Relaxed structures: P-4m2 InGaAs2(112) [zincblende (110)] on Pbam Ca2SnO4(010)

2 cells of InGaAs2(112) on 5 of Ca2SnO4(010), with [1-10] along [100]; the film is strained by −1.6% and −1.8% in the plane and +1.2% along its normal. The learned potential PET-MAD placed the film on the substrate, for up to three pairs of terminations. DFT then relaxed up to 6 Å on each side of the interface, with the rest of the substrate held and the rest of the film rigid, and the same atoms of each slab alone.

The interface (44 As, 40 Ca, 22 Ga, 22 In, 80 O and 20 Sn atoms), relaxed in r2SCAN+rVV10:
228
Lattice="0 5.7479 0 -16.3396 0 0 0 0 56" pbc="T T F"
O -13.072 1.084 7.316
O -9.804 1.084 7.316
O -6.536 1.084 7.316
O -3.268 1.084 7.316
O 0 1.084 7.316
Sn -14.707 5.712 7.928
Sn -11.439 5.712 7.928
Sn -8.171 5.712 7.928
Sn -4.903 5.712 7.928
Sn -1.635 5.712 7.928
O -13.072 4.421 8.296
O -9.804 4.421 8.296
O -6.536 4.421 8.296
O -3.268 4.421 8.296
O 0 4.421 8.296
Ca -13.072 2.467 9.498
Ca -9.804 2.467 9.498
Ca -6.536 2.467 9.498
Ca -3.268 2.467 9.498
Ca 0 2.467 9.498
O -14.707 0.795 9.752
O -11.439 0.795 9.752
O -8.171 0.795 9.752
O -4.904 0.795 9.752
O -1.635 0.795 9.752
O -14.708 3.655 10.764
O -11.44 3.655 10.764
O -8.172 3.655 10.764
O -4.904 3.655 10.764
O -1.636 3.655 10.764
Ca -13.073 5.342 10.95
Ca -9.805 5.342 10.95
Ca -6.537 5.342 10.95
Ca -3.269 5.342 10.95
Ca -0.001 5.342 10.95
O -13.072 1.569 12.196
O -9.804 1.569 12.196
O -6.536 1.569 12.196
O -3.268 1.569 12.196
O 0 1.569 12.196
Sn -14.706 2.874 12.638
Sn -11.438 2.874 12.638
Sn -8.17 2.874 12.638
Sn -4.902 2.874 12.638
Sn -1.634 2.874 12.638
O -13.072 4.179 13.113
O -9.804 4.179 13.113
O -6.536 4.179 13.113
O -3.268 4.179 13.113
O 0 4.179 13.113
Ca -13.072 0.403 14.397
Ca -9.804 0.403 14.397
Ca -6.536 0.403 14.397
Ca -3.268 0.403 14.397
Ca 0 0.403 14.397
O -14.706 2.088 14.508
O -11.438 2.088 14.508
O -8.17 2.088 14.508
O -4.902 2.088 14.508
O -1.634 2.088 14.508
O -14.706 4.962 15.608
O -11.438 4.962 15.608
O -8.17 4.962 15.608
O -4.902 4.962 15.608
O -1.634 4.962 15.608
Ca -13.072 3.277 15.719
Ca -9.804 3.277 15.719
Ca -6.536 3.277 15.719
Ca -3.268 3.277 15.719
Ca 0 3.277 15.719
O -13.072 1.305 17.003
O -9.804 1.305 17.003
O -6.536 1.305 17.003
O -3.268 1.305 17.003
O 0 1.305 17.003
Sn -14.706 0 17.478
Sn -11.438 0 17.478
Sn -8.17 0 17.478
Sn -4.902 0 17.478
Sn -1.634 0 17.478
O -13.072 4.443 17.953
O -9.804 4.443 17.953
O -6.536 4.443 17.953
O -3.268 4.443 17.953
O 0 4.443 17.953
Ca -13.072 2.471 19.237
Ca -9.804 2.471 19.237
Ca -6.536 2.471 19.237
Ca -3.268 2.471 19.237
Ca 0 2.471 19.237
O -14.706 0.786 19.349
O -11.438 0.786 19.349
O -8.17 0.786 19.349
O -4.902 0.786 19.349
O -1.634 0.786 19.349
O -14.665 3.654 20.418
O -4.945 3.653 20.414
O -1.628 3.652 20.395
O -11.425 3.686 20.498
O -8.187 3.679 20.489
Ca -16.337 5.331 20.516
Ca -3.271 5.326 20.503
Ca -13.078 5.358 20.573
Ca -9.802 5.379 20.614
Ca -6.532 5.355 20.575
O -3.282 1.552 21.739
O -16.322 1.557 21.751
O -13.044 1.586 21.877
O -9.81 1.61 21.934
O -6.561 1.581 21.865
Sn -1.633 2.85 22.249
Sn -14.731 2.846 22.272
Sn -4.881 2.84 22.266
Sn -11.447 2.913 22.361
Sn -8.158 2.902 22.35
O -3.288 4.142 22.66
O -16.315 4.156 22.689
O -6.508 4.207 22.846
O -13.118 4.213 22.852
O -9.794 4.239 22.904
Ca -3.209 0.265 23.975
Ca -0.075 0.289 24.029
O -1.638 1.987 24.044
Ca -13.122 0.493 24.131
O -4.849 2.069 24.136
Ca -6.464 0.474 24.16
Ca -9.807 0.55 24.242
O -14.757 2.088 24.151
O -8.135 2.163 24.242
O -11.474 2.166 24.252
O -1.651 4.767 25.012
Ca -3.182 3.214 25.326
Ca -13.193 3.493 25.251
Ca -6.42 3.478 25.253
Ca -9.796 3.555 25.297
Ca -0.093 3.247 25.357
O -4.691 4.957 25.432
O -11.551 5.058 25.438
O -14.955 5.016 25.584
O -8.031 5.091 25.573
As -1.51 1.252 27.134
Ga -15.599 0.055 27.237
Ga -7.787 0.147 27.319
In -3.885 0.06 27.301
As -9.695 1.58 27.337
In -11.82 0.188 27.424
As -13.902 1.744 27.394
As -5.86 1.679 27.384
As -15.829 4.311 29.226
In -1.602 2.752 29.259
As -7.664 4.386 29.293
As -3.739 4.283 29.425
Ga -13.867 2.898 29.509
In -9.787 2.933 29.515
Ga -5.747 2.886 29.472
As -11.93 4.378 29.513
As -5.635 1.449 31.444
In -15.996 5.717 31.444
Ga -11.863 0.046 31.519
In -7.776 0.016 31.494
Ga -3.652 0.002 31.458
As -13.854 1.439 31.457
As -9.897 1.483 31.642
As -1.727 1.514 31.567
As -11.798 4.356 33.512
As -3.629 4.356 33.512
In -13.921 2.881 33.601
Ga -9.829 2.91 33.606
In -5.751 2.881 33.601
Ga -1.659 2.91 33.606
As -16.037 4.367 33.696
As -7.867 4.367 33.696
As -9.787 1.482 35.617
As -1.617 1.482 35.617
Ga -15.988 0.036 35.712
In -11.91 0.008 35.706
Ga -7.818 0.036 35.712
In -3.74 0.008 35.706
As -14.025 1.493 35.801
As -5.856 1.493 35.801
As -15.946 4.356 37.723
As -7.776 4.356 37.723
Ga -13.977 2.91 37.817
In -9.899 2.881 37.811
Ga -5.807 2.91 37.817
In -1.729 2.881 37.811
As -12.014 4.367 37.906
As -3.844 4.367 37.906
As -13.935 1.482 39.828
As -5.765 1.482 39.828
In -16.057 0.008 39.917
Ga -11.966 0.036 39.923
In -7.887 0.008 39.917
Ga -3.796 0.036 39.923
As -10.003 1.493 40.012
As -1.833 1.493 40.012
As -11.924 4.356 41.933
As -3.754 4.356 41.933
In -14.046 2.881 42.022
Ga -9.954 2.91 42.028
In -5.876 2.881 42.022
Ga -1.785 2.91 42.028
As -16.162 4.367 42.117
As -7.992 4.367 42.117
In -12.003 0.026 44.099
In -3.833 0.026 44.099
Ga -16.118 0.058 44.106
Ga -7.948 0.058 44.106
As -9.901 1.537 44.077
As -1.732 1.537 44.077
As -14.136 1.498 44.229
As -5.966 1.498 44.229
As -16.054 4.351 46.109
As -7.884 4.351 46.109
Ga -14.09 2.901 46.287
Ga -5.92 2.901 46.287
As -12.129 4.362 46.295
As -3.959 4.362 46.295
In -10.008 2.865 46.371
In -1.838 2.865 46.371
In -16.104 0.432 47.923
In -7.934 0.432 47.923
Ga -12.093 0.46 47.864
Ga -3.923 0.46 47.864
As -13.989 1.806 48.506
As -5.819 1.806 48.506
As -10.127 1.573 48.69
As -1.957 1.573 48.69

The strained slab of P-4m2 InGaAs2(112) [zincblende (110)] alone (44 As, 22 Ga and 22 In atoms), relaxed in r2SCAN+rVV10:
88
Lattice="0 5.7479 0 -16.3396 0 0 0 0 35.84" pbc="T T F"
As -9.682 1.566 7.039
As -1.512 1.567 7.039
As -14.001 1.823 7.235
As -5.832 1.823 7.235
In -11.886 0.445 7.799
In -3.716 0.446 7.8
Ga -15.887 0.464 7.893
Ga -7.718 0.464 7.894
In -9.81 2.871 9.347
In -1.641 2.872 9.347
Ga -13.879 2.905 9.454
Ga -5.709 2.904 9.454
As -15.85 4.362 9.452
As -7.68 4.361 9.452
As -11.925 4.368 9.624
As -3.755 4.368 9.625
As -13.834 1.502 11.503
As -5.664 1.501 11.504
In -15.98 0.047 11.633
In -7.81 0.047 11.633
Ga -11.852 0.064 11.633
Ga -3.682 0.064 11.633
As -9.912 1.558 11.65
As -1.742 1.558 11.65
As -11.813 4.371 13.618
As -3.644 4.371 13.618
In -13.936 2.896 13.706
Ga -9.844 2.925 13.712
In -5.766 2.896 13.706
Ga -1.675 2.925 13.712
As -16.052 4.381 13.801
As -7.882 4.381 13.801
As -9.802 1.497 15.723
As -1.633 1.497 15.723
In -11.925 0.022 15.812
In -3.755 0.022 15.812
Ga -16.003 0.051 15.817
Ga -7.833 0.051 15.817
As -14.041 1.507 15.907
As -5.871 1.507 15.907
As -15.961 4.371 17.828
As -7.791 4.371 17.828
Ga -13.992 2.925 17.923
In -9.914 2.896 17.917
Ga -5.822 2.925 17.923
In -1.744 2.896 17.917
As -12.029 4.381 18.012
As -3.86 4.381 18.012
As -13.95 1.497 19.934
As -5.78 1.497 19.934
In -16.072 0.022 20.022
In -7.902 0.022 20.022
Ga -11.981 0.051 20.028
Ga -3.811 0.051 20.028
As -10.018 1.507 20.117
As -1.848 1.507 20.117
As -11.939 4.371 22.039
As -3.769 4.371 22.039
In -14.061 2.896 22.128
Ga -9.97 2.925 22.134
In -5.891 2.896 22.128
Ga -1.8 2.925 22.134
As -16.177 4.381 22.223
As -8.007 4.381 22.223
In -12.018 0.04 24.204
In -3.848 0.04 24.204
Ga -16.133 0.073 24.212
Ga -7.963 0.073 24.212
As -9.916 1.551 24.183
As -1.747 1.551 24.183
As -14.151 1.512 24.334
As -5.981 1.512 24.334
As -16.069 4.365 26.215
As -7.899 4.365 26.215
Ga -14.105 2.915 26.393
Ga -5.935 2.915 26.393
As -12.144 4.376 26.4
As -3.974 4.376 26.4
In -10.023 2.88 26.477
In -1.853 2.88 26.477
In -16.119 0.446 28.029
In -7.949 0.446 28.029
Ga -12.108 0.474 27.97
Ga -3.938 0.474 27.97
As -14.004 1.821 28.612
As -5.834 1.821 28.612
As -10.142 1.588 28.796
As -1.972 1.588 28.796

The interface (44 As, 40 Ca, 22 Ga, 22 In, 80 O and 20 Sn atoms), relaxed in r2SCAN+rVV10:
228
Lattice="0 5.7479 0 -16.3396 0 0 0 0 56" pbc="T T F"
O -14.706 0.706 7.546
O -11.438 0.706 7.546
O -8.17 0.706 7.546
O -4.902 0.706 7.546
O -1.634 0.706 7.546
Ca -13.071 2.175 7.548
Ca -9.803 2.175 7.548
Ca -6.535 2.175 7.548
Ca -3.267 2.175 7.548
Ca 0.001 2.175 7.548
O -14.706 3.589 8.525
O -11.438 3.589 8.525
O -8.17 3.589 8.525
O -4.902 3.589 8.525
O -1.634 3.589 8.525
Ca -13.071 5.294 8.673
Ca -9.803 5.294 8.673
Ca -6.535 5.294 8.673
Ca -3.267 5.294 8.673
Ca 0.001 5.294 8.673
O -13.072 1.556 9.994
O -9.804 1.556 9.994
O -6.537 1.556 9.994
O -3.269 1.556 9.994
O -0.001 1.556 9.994
Sn -14.706 2.86 10.43
Sn -11.438 2.86 10.43
Sn -8.17 2.86 10.43
Sn -4.902 2.86 10.43
Sn -1.634 2.86 10.43
O -13.072 4.165 10.904
O -9.804 4.165 10.904
O -6.536 4.165 10.904
O -3.268 4.165 10.904
O 0 4.165 10.904
Ca -13.072 0.403 12.187
Ca -9.804 0.403 12.187
Ca -6.536 0.403 12.187
Ca -3.268 0.403 12.187
Ca 0 0.403 12.187
O -14.706 2.088 12.298
O -11.438 2.088 12.298
O -8.17 2.088 12.298
O -4.902 2.088 12.298
O -1.634 2.088 12.298
O -14.706 4.962 13.398
O -11.438 4.962 13.398
O -8.17 4.962 13.398
O -4.902 4.962 13.398
O -1.634 4.962 13.398
Ca -13.072 3.277 13.509
Ca -9.804 3.277 13.509
Ca -6.536 3.277 13.509
Ca -3.268 3.277 13.509
Ca 0 3.277 13.509
O -13.072 1.305 14.793
O -9.804 1.305 14.793
O -6.536 1.305 14.793
O -3.268 1.305 14.793
O 0 1.305 14.793
Sn -14.706 0 15.268
Sn -11.438 0 15.268
Sn -8.17 0 15.268
Sn -4.902 0 15.268
Sn -1.634 0 15.268
O -13.072 4.443 15.743
O -9.804 4.443 15.743
O -6.536 4.443 15.743
O -3.268 4.443 15.743
O 0 4.443 15.743
Ca -13.072 2.471 17.027
Ca -9.804 2.471 17.027
Ca -6.536 2.471 17.027
Ca -3.268 2.471 17.027
Ca 0 2.471 17.027
O -14.706 0.786 17.139
O -11.438 0.786 17.139
O -8.17 0.786 17.139
O -4.902 0.786 17.139
O -1.634 0.786 17.139
O -14.706 3.66 18.238
O -11.438 3.66 18.238
O -8.17 3.66 18.238
O -4.902 3.66 18.238
O -1.634 3.66 18.238
Ca -13.072 5.345 18.349
Ca -9.804 5.345 18.349
Ca -6.536 5.345 18.349
Ca -3.268 5.345 18.349
Ca 0 5.345 18.349
O -13.072 1.569 19.633
O -9.804 1.569 19.633
O -6.536 1.569 19.633
O -3.268 1.569 19.633
O 0 1.569 19.633
Sn -14.706 2.874 20.108
Sn -11.438 2.874 20.108
Sn -8.17 2.874 20.108
Sn -4.902 2.874 20.108
Sn -1.634 2.874 20.108
O -16.33 4.188 20.591
O -13.071 4.184 20.622
O -9.815 4.188 20.591
O -6.555 4.17 20.552
O -3.247 4.169 20.555
Ca -6.565 0.401 21.779
Ca -3.24 0.406 21.779
Ca -13.076 0.422 21.925
Ca -9.792 0.393 21.923
Ca -0.01 0.397 21.92
O -4.903 2.067 21.928
O -14.709 2.094 21.991
O -11.436 2.093 21.997
O -8.188 2.093 21.964
O -1.615 2.095 21.964
O -4.899 4.891 22.829
Ca -6.529 3.274 23.117
Ca -3.27 3.283 23.112
O -8.131 4.923 23.136
O -1.665 4.931 23.146
Ca -13.075 3.303 23.223
O -14.735 4.935 23.243
Ca -9.764 3.265 23.279
Ca -0.035 3.272 23.262
O -11.414 4.934 23.256
O -6.467 1.233 24.128
O -3.345 1.244 24.1
O -9.702 1.19 24.32
O -0.093 1.216 24.32
O -13.094 1.3 24.353
Sn -4.9 0.068 24.584
Sn -8.042 0.088 24.963
Sn -1.762 0.124 24.957
Sn -14.754 0.177 25.006
Sn -11.43 0.212 24.992
O -6.27 4.505 25.388
O -3.502 4.583 25.428
O -9.461 4.412 25.606
O -0.262 4.467 25.605
O -13.085 4.642 25.58
In -4.926 3.3 26.734
As -2.593 1.826 26.947
As -7.175 1.662 27.034
Ga -9.085 3.241 27.035
Ga -0.617 3.286 27.044
As -11.031 1.742 27.126
As -15.123 1.628 27.206
In -13.113 3.241 27.165
Ga -6.986 0.331 29.101
In -2.874 0.37 29.095
As -8.944 4.605 29.087
As -5.006 4.584 29.089
As -0.724 4.639 29.098
Ga -15.118 0.329 29.285
In -11.055 0.322 29.291
As -13.18 4.616 29.351
As -6.878 1.717 31.152
As -15.095 1.78 31.232
Ga -4.938 3.222 31.205
As -3.005 1.71 31.34
Ga -13.11 3.174 31.317
In -8.988 3.204 31.273
In -0.907 3.216 31.264
As -11.132 1.762 31.423
As -13.052 4.612 33.285
As -4.882 4.612 33.285
In -15.174 0.338 33.374
Ga -11.083 0.309 33.38
In -7.005 0.338 33.374
Ga -2.913 0.309 33.38
As -9.12 4.601 33.469
As -0.951 4.601 33.469
As -11.041 1.738 35.39
As -2.871 1.738 35.39
In -13.163 3.212 35.479
Ga -9.072 3.183 35.485
In -4.994 3.212 35.479
Ga -0.902 3.183 35.485
As -15.279 1.727 35.574
As -7.109 1.727 35.574
As -9.03 4.612 37.496
As -0.86 4.612 37.496
Ga -15.23 0.309 37.59
In -11.152 0.338 37.584
Ga -7.061 0.309 37.59
In -2.982 0.338 37.584
As -13.268 4.601 37.679
As -5.098 4.601 37.679
As -15.188 1.738 39.601
As -7.019 1.738 39.601
Ga -13.219 3.183 39.696
In -9.141 3.212 39.69
Ga -5.05 3.183 39.696
In -0.971 3.212 39.69
As -11.257 1.727 39.785
As -3.087 1.727 39.785
As -13.177 4.612 41.707
As -5.007 4.612 41.707
In -15.3 0.338 41.795
Ga -11.208 0.309 41.801
In -7.13 0.338 41.795
Ga -3.038 0.309 41.801
As -9.246 4.601 41.89
As -1.076 4.601 41.89
As -11.155 1.683 43.851
As -2.985 1.683 43.851
In -13.257 3.194 43.872
Ga -9.202 3.161 43.88
In -5.087 3.194 43.872
Ga -1.032 3.161 43.88
As -15.39 1.722 44.002
As -7.22 1.722 44.002
As -9.138 4.617 45.883
As -0.968 4.617 45.883
Ga -15.344 0.319 46.06
Ga -7.174 0.319 46.06
In -11.261 0.354 46.144
In -3.091 0.354 46.144
As -13.383 4.606 46.068
As -5.213 4.606 46.068
Ga -13.347 2.76 47.637
Ga -5.177 2.76 47.637
In -9.188 2.788 47.697
In -1.018 2.788 47.697
As -15.242 1.413 48.279
As -7.073 1.413 48.279
As -11.381 1.647 48.463
As -3.211 1.647 48.463

The interface (44 As, 40 Ca, 22 Ga, 22 In, 80 O and 20 Sn atoms), relaxed in r2SCAN+rVV10:
228
Lattice="0 5.7479 0 -16.3396 0 0 0 0 56" pbc="T T F"
O -14.708 3.879 7.365
O -11.44 3.879 7.365
O -8.172 3.879 7.365
O -4.905 3.879 7.365
O -1.637 3.879 7.365
Ca -13.074 5.237 7.601
Ca -9.806 5.237 7.601
Ca -6.538 5.237 7.601
Ca -3.27 5.237 7.601
Ca -0.002 5.237 7.601
O -13.072 1.515 8.67
O -9.804 1.515 8.67
O -6.536 1.515 8.67
O -3.268 1.515 8.67
O 0 1.515 8.67
Sn -14.706 2.851 9.1
Sn -11.438 2.851 9.1
Sn -8.17 2.851 9.1
Sn -4.902 2.851 9.1
Sn -1.634 2.851 9.1
O -13.072 4.139 9.68
O -9.804 4.139 9.68
O -6.537 4.139 9.68
O -3.268 4.139 9.68
O -0.001 4.139 9.68
Ca -13.071 0.41 10.922
Ca -9.803 0.41 10.922
Ca -6.535 0.41 10.922
Ca -3.267 0.41 10.922
Ca 0.001 0.41 10.922
O -14.706 2.075 10.982
O -11.438 2.075 10.982
O -8.17 2.075 10.982
O -4.902 2.075 10.982
O -1.634 2.075 10.982
O -14.707 4.96 12.099
O -11.439 4.96 12.099
O -8.171 4.96 12.099
O -4.903 4.96 12.099
O -1.635 4.96 12.099
Ca -13.072 3.277 12.195
Ca -9.804 3.277 12.195
Ca -6.536 3.277 12.195
Ca -3.268 3.277 12.195
Ca 0 3.277 12.195
O -13.072 1.305 13.479
O -9.804 1.305 13.479
O -6.536 1.305 13.479
O -3.268 1.305 13.479
O 0 1.305 13.479
Sn -14.706 0 13.954
Sn -11.438 0 13.954
Sn -8.17 0 13.954
Sn -4.902 0 13.954
Sn -1.634 0 13.954
O -13.072 4.443 14.429
O -9.804 4.443 14.429
O -6.536 4.443 14.429
O -3.268 4.443 14.429
O 0 4.443 14.429
Ca -13.072 2.471 15.713
Ca -9.804 2.471 15.713
Ca -6.536 2.471 15.713
Ca -3.268 2.471 15.713
Ca 0 2.471 15.713
O -14.706 0.786 15.824
O -11.438 0.786 15.824
O -8.17 0.786 15.824
O -4.902 0.786 15.824
O -1.634 0.786 15.824
O -14.706 3.66 16.924
O -11.438 3.66 16.924
O -8.17 3.66 16.924
O -4.902 3.66 16.924
O -1.634 3.66 16.924
Ca -13.072 5.345 17.035
Ca -9.804 5.345 17.035
Ca -6.536 5.345 17.035
Ca -3.268 5.345 17.035
Ca 0 5.345 17.035
O -13.072 1.569 18.319
O -9.804 1.569 18.319
O -6.536 1.569 18.319
O -3.268 1.569 18.319
O 0 1.569 18.319
Sn -14.706 2.874 18.794
Sn -11.438 2.874 18.794
Sn -8.17 2.874 18.794
Sn -4.902 2.874 18.794
Sn -1.634 2.874 18.794
O -13.072 4.179 19.269
O -9.804 4.179 19.269
O -6.536 4.179 19.269
O -3.268 4.179 19.269
O 0 4.179 19.269
Ca -13.07 0.387 20.56
Ca -9.808 0.402 20.551
Ca -6.54 0.442 20.574
Ca -3.263 0.423 20.564
Ca -0.005 0.394 20.556
O -14.704 2.078 20.664
O -11.443 2.081 20.659
O -8.185 2.103 20.654
O -4.896 2.116 20.661
O -1.625 2.093 20.654
Ca -13.068 3.257 21.841
Ca -9.791 3.285 21.839
Ca -6.533 3.34 21.826
Ca -3.278 3.317 21.844
Ca -0.015 3.271 21.838
O -11.441 4.947 21.76
O -14.708 4.95 21.757
O -8.193 4.994 21.752
O -4.895 5.036 21.77
O -1.621 4.965 21.758
O -6.591 1.355 23.036
O -3.187 1.337 23.125
O -13.053 1.205 23.204
O -0.016 1.236 23.19
O -9.844 1.273 23.184
Sn -8.146 0.046 23.633
Sn -4.912 0.124 23.64
Sn -14.715 5.641 23.662
Sn -11.419 5.637 23.674
Sn -1.671 5.708 23.66
O -13.077 4.311 24.023
O -9.78 4.383 24.032
O -0.009 4.351 24.041
O -6.535 4.518 24.015
O -3.29 4.456 24.016
Ca -0.062 2.347 25.225
O -4.965 1.212 25.314
Ca -13.053 2.285 25.251
Ca -9.782 2.406 25.25
Ca -3.274 2.587 25.326
Ca -6.536 2.725 25.338
O -14.762 0.865 25.497
O -8.026 1.011 25.463
O -11.334 0.797 25.581
O -1.795 0.848 25.58
As -4.694 4.463 27.096
In -6.956 0.027 27.183
Ga -2.531 5.699 27.189
As -8.929 4.133 27.317
As -12.837 4.173 27.33
Ga -10.923 5.6 27.269
As -0.825 4.023 27.363
In -15.026 5.5 27.377
As -10.8 1.391 29.224
As -2.693 1.432 29.185
In -4.784 3.007 29.247
As -15.114 1.366 29.441
As -6.901 1.476 29.368
Ga -8.877 2.905 29.399
In -12.954 2.806 29.486
Ga -0.732 2.839 29.461
In -10.94 0.003 31.434
Ga -6.831 0.01 31.41
In -2.823 0.03 31.407
As -8.805 4.308 31.395
As -0.684 4.306 31.404
As -4.903 4.255 31.534
Ga -15.037 5.712 31.465
As -13.065 4.277 31.598
As -14.97 1.4 33.465
As -6.8 1.4 33.465
As -11.039 1.389 33.648
As -2.869 1.389 33.648
Ga -13.001 2.846 33.559
Ga -4.831 2.846 33.559
In -8.923 2.875 33.553
In -0.753 2.875 33.553
As -12.959 4.274 35.57
As -4.789 4.274 35.57
In -15.082 0.001 35.659
In -6.912 0.001 35.659
Ga -10.99 5.72 35.664
Ga -2.82 5.72 35.664
As -9.027 4.263 35.754
As -0.858 4.263 35.754
As -10.948 1.4 37.675
As -2.778 1.4 37.675
Ga -8.979 2.846 37.77
Ga -0.809 2.846 37.77
In -13.07 2.875 37.764
In -4.901 2.875 37.764
As -15.186 1.389 37.859
As -7.016 1.389 37.859
As -8.937 4.274 39.781
As -0.767 4.274 39.781
In -11.059 0.001 39.869
In -2.889 0.001 39.869
Ga -15.137 5.72 39.875
Ga -6.968 5.72 39.875
As -13.175 4.263 39.964
As -5.005 4.263 39.964
As -15.095 1.4 41.886
As -6.926 1.4 41.886
Ga -13.126 2.846 41.981
Ga -4.957 2.846 41.981
In -9.048 2.875 41.975
In -0.878 2.875 41.975
As -11.164 1.389 42.07
As -2.994 1.389 42.07
As -13.073 4.219 44.03
As -4.903 4.219 44.03
In -15.175 5.73 44.051
Ga -11.12 5.698 44.059
In -7.005 5.73 44.051
Ga -2.95 5.698 44.059
As -9.138 4.258 44.181
As -0.968 4.258 44.181
As -11.056 1.405 46.062
As -2.886 1.405 46.062
As -15.301 1.394 46.247
As -7.131 1.394 46.247
Ga -9.092 2.855 46.24
Ga -0.922 2.855 46.24
In -13.18 2.891 46.324
In -5.01 2.891 46.324
Ga -15.265 5.296 47.817
Ga -7.095 5.296 47.817
In -11.106 5.324 47.876
In -2.936 5.324 47.876
As -8.991 3.95 48.459
As -0.821 3.95 48.459
As -13.299 4.183 48.643
As -5.129 4.183 48.643
